Relaxed structures: Mg4AsCl5

In Mg4AsCl5, every Cl atom was replaced by F, Br or I. Each began in the structure of Mg4AsCl5, and the atoms and the lattice relaxed within its symmetry.

Mg4AsBr5 (P-62m), held on the lattice of Mg4AsCl5, relaxed in PBEsol (Quantum ESPRESSO):
{"group": "P-62m", "cell": {"a": 7.482, "c": 5.138}, "sites": [["As", "1a", 0, 0, 0], ["Br", "2c", "1/3", "2/3", 0], ["Br", "3g", 0, 0.6404, 0.5], ["Mg", "1b", 0, 0, 0.5], ["Mg", "3f", 0, 0.6721, 0]]}
